Relaxed point defects in Co3Sn2 (R-3m)

Each is one defect in a periodic cell, named by the atoms that it adds and removes. Nearby atoms may have rearranged, and its site needn't be the most stable one. Unless it was free, the lattice is the bulk crystal's, which may come from another functional.

One Co vacancy (Co35Sn24, net moment 53.3 μB), relaxed in r2SCAN:
59
Lattice="-2.6518 -7.6552 6.468 -7.9555 1.531 6.468 -7.9555 -1.531 -6.468" pbc="T T T"
Sn -7.959 -1.539 -4.412
Co -10.609 -4.57 -2.194
Co -11.9 -2.326 -2.195
Co -9.315 -2.326 -2.191
Co -6.592 -2.323 -2.193
Sn -7.953 -4.605 -2.043
Sn -10.608 -6.128 -0.001
Sn -10.618 -3.058 0.004
Sn -5.291 -3.099 0.005
Sn -13.268 -1.511 -0.011
Sn -7.944 -1.549 -0.019
Sn -2.65 -1.542 0
Sn -7.958 -4.595 2.049
Sn -5.285 -0.008 2.041
Sn -10.561 0.098 2.042
Sn -13.249 -4.581 2.063
Co -11.903 -6.866 2.201
Co -9.326 -6.876 2.192
Co -6.638 -6.875 2.184
Co -10.613 -4.631 2.201
Co -5.314 -4.625 2.187
Co -14.55 -2.274 2.189
Co -9.264 -2.277 2.183
Co -6.653 -2.29 2.18
Co -3.942 -2.297 2.193
Co -1.37 -2.311 2.197
Co -11.952 -2.242 2.185
Co -7.931 -0.114 2.159
Co -13.258 -0.025 2.197
Co -2.644 -0.043 2.19
Co -15.916 -7.615 4.268
Co -10.606 -7.616 4.277
Co -5.339 -7.611 4.286
Co -17.223 -5.385 4.255
Co -14.614 -5.375 4.269
Co -11.892 -5.385 4.323
Co -9.32 -5.379 4.279
Co -6.588 -5.385 4.255
Co -4.031 -5.346 4.293
Co -13.254 -3.028 4.274
Co -7.969 -3.017 4.269
Co -11.963 -0.777 4.272
Co -9.254 -0.754 4.254
Co -6.668 -0.772 4.268
Sn -13.265 -7.66 4.422
Sn -7.969 -7.647 4.44
Sn -10.608 -3.05 4.413
Sn -5.321 -3.057 4.419
Sn -7.927 -4.583 6.439
Sn -15.919 -6.119 6.459
Sn -10.609 -6.116 6.542
Sn -5.295 -6.13 6.466
Sn -13.211 -4.639 6.525
Sn -7.962 -1.506 6.457
Sn -10.662 -3.16 8.512
Co -9.154 -5.318 8.625
Co -6.627 -5.337 8.645
Co -7.953 -3.081 8.646
Sn -10.664 -6.084 10.654

One Sn vacancy (Co36Sn23, net moment 55.1 μB), relaxed in r2SCAN:
59
Lattice="-2.6518 -7.6552 6.468 -7.9555 1.531 6.468 -7.9555 -1.531 -6.468" pbc="T T T"
Sn -7.953 -1.528 -4.508
Co -9.291 -2.3 -2.266
Co -6.616 -2.299 -2.266
Co -10.602 -4.538 -2.195
Co -11.893 -2.322 -2.195
Sn -7.951 -4.559 -2.027
Sn -10.614 -6.057 -0.011
Sn -10.337 -2.905 0.001
Sn -5.574 -2.916 0
Sn -13.192 -1.564 0.001
Sn -2.717 -1.572 0
Sn -13.254 -4.591 2.037
Sn -7.953 -4.552 2.018
Sn -10.57 -0.02 2.022
Sn -5.345 -0.023 2.028
Co -11.911 -6.867 2.163
Co -9.298 -6.851 2.166
Co -6.587 -6.865 2.183
Co -10.611 -4.612 2.195
Co -5.3 -4.616 2.189
Co -14.546 -2.284 2.177
Co -11.948 -2.292 2.199
Co -3.961 -2.294 2.193
Co -1.36 -2.289 2.176
Co -13.233 -0.031 2.169
Co -2.675 -0.039 2.169
Co -9.256 -2.282 2.288
Co -6.664 -2.279 2.282
Co -7.958 -0.043 2.279
Co -10.606 -7.638 4.199
Co -15.901 -7.625 4.277
Co -5.315 -7.633 4.269
Co -17.198 -5.36 4.275
Co -14.604 -5.371 4.277
Co -11.888 -5.393 4.278
Co -9.323 -5.376 4.274
Co -6.616 -5.376 4.268
Co -4.015 -5.383 4.268
Co -13.264 -3.007 4.282
Co -7.957 -3.036 4.316
Co -11.971 -0.794 4.274
Co -9.259 -0.781 4.316
Co -6.655 -0.779 4.315
Sn -13.234 -7.67 4.43
Sn -7.982 -7.668 4.422
Sn -10.627 -3.074 4.491
Sn -5.288 -3.064 4.472
Sn -10.614 -6.429 6.467
Sn -15.89 -6.112 6.461
Sn -5.321 -6.13 6.457
Sn -13.195 -4.559 6.463
Sn -8.017 -4.627 6.475
Sn -7.95 -1.532 6.481
Sn -10.615 -3.067 8.482
Co -11.952 -5.347 8.656
Co -9.27 -5.343 8.669
Co -6.671 -5.349 8.658
Co -7.955 -3.098 8.665
Sn -10.606 -6.112 10.938
